Relaxed structures from a DFT study of the reaction CHCC* → CH* + C2* on Si-terminated CoSi2(111) precovered with 8.1 O per nm²

They can include metastable forms and reference structures, such as a clean host or a free molecule. Learned potentials proposed many of the starting structures, and made any amorphous part.

A slab (Co36O9Si72), relaxed in rev-vdW-DF2 with the first 54 atoms held:
117
Lattice="11.3475 0 0 -5.6737 9.8272 0 0 0 25" pbc="T T F"
Si 0 2.184 6
Si 3.783 2.184 6
Si 7.565 2.184 6
Si -1.891 5.46 6
Si 1.891 5.46 6
Si 5.674 5.46 6
Si -3.782 8.735 6
Si 0 8.735 6
Si 3.783 8.735 6
Co 1.891 1.092 6.772
Co 5.674 1.092 6.772
Co 9.456 1.092 6.772
Co 0 4.368 6.772
Co 3.783 4.368 6.772
Co 7.565 4.368 6.772
Co -1.891 7.643 6.772
Co 1.891 7.643 6.772
Co 5.674 7.643 6.772
Si 0 0 7.544
Si 3.783 0 7.544
Si 7.565 0 7.544
Si -1.891 3.276 7.544
Si 1.891 3.276 7.544
Si 5.674 3.276 7.544
Si -3.783 6.552 7.544
Si 0 6.552 7.544
Si 3.783 6.552 7.544
Si 1.891 1.092 9.088
Si 5.674 1.092 9.088
Si 9.456 1.092 9.088
Si 0 4.368 9.088
Si 3.783 4.368 9.088
Si 7.565 4.368 9.088
Si -1.891 7.643 9.088
Si 1.891 7.643 9.088
Si 5.674 7.643 9.088
Co 0 0 9.861
Co 3.783 0 9.861
Co 7.565 0 9.861
Co -1.891 3.276 9.861
Co 1.891 3.276 9.861
Co 5.674 3.276 9.861
Co -3.783 6.552 9.861
Co 0 6.552 9.861
Co 3.783 6.552 9.861
Si 0 2.184 10.633
Si 3.783 2.184 10.633
Si 7.565 2.184 10.633
Si -1.891 5.46 10.633
Si 1.891 5.46 10.633
Si 5.674 5.46 10.633
Si -3.782 8.735 10.633
Si 0 8.735 10.633
Si 3.783 8.735 10.633
Si 3.798 0.029 12.169
Si 7.603 0.004 12.164
Si -1.858 3.263 12.176
Si 1.885 3.26 12.185
Si 5.693 3.275 12.176
Si -3.755 6.527 12.179
Si 0.054 6.535 12.193
Si 3.824 6.48 12.205
Si 5.677 9.815 12.172
Co 7.577 2.206 12.926
Co -1.84 5.449 12.925
Co -3.782 8.72 12.923
Co 3.81 8.675 12.923
Co 0.024 8.759 12.902
Co -0.011 2.165 13.034
Co 3.803 2.232 12.983
Co 1.915 5.415 13.009
Co 5.732 5.415 12.987
Si 1.91 1.086 13.618
Si -1.864 7.691 13.648
Si 9.428 1.036 13.678
Si 5.676 1.106 13.68
Si 1.899 7.637 13.679
Si 0.028 4.324 13.82
Si 7.631 4.37 13.794
Si 5.667 7.604 13.77
Si 3.827 4.396 13.87
Si -1.845 5.591 15.133
Si 7.557 2.231 15.194
Si -3.852 8.716 15.208
Si 3.834 8.71 15.236
Si 0.084 8.765 15.219
Si 3.768 2.221 15.302
Si 1.87 5.414 15.336
Si 5.809 5.36 15.29
Si -0.228 1.985 15.407
Co 1.863 1.08 15.862
Co 1.88 7.614 15.949
Co -1.836 7.715 15.927
Co 9.213 0.985 15.974
Co 5.671 1.115 15.962
Co -0.128 4.296 16.149
Co 5.643 7.45 16.054
Co 7.794 4.58 16.217
Co 3.959 4.39 16.26
Si -0.001 6.605 16.627
Si 1.789 3.175 16.746
Si 3.802 0.061 16.797
Si 5.826 3.161 16.857
Si -3.624 6.831 16.888
O -1.779 3.996 17.223
O 4.548 6.267 17.381
Si 3.452 7.464 17.465
Si 8.735 2.595 17.565
O 2.829 3.82 17.794
Si -4.247 9.625 17.779
O 7.19 3.373 17.877
O -4.464 7.93 17.912
Si 9.904 0.393 18.096
O 2.999 0.059 18.31
O 0.153 0.421 18.589
O 3.707 8.691 18.551
O 9.161 1.683 18.897
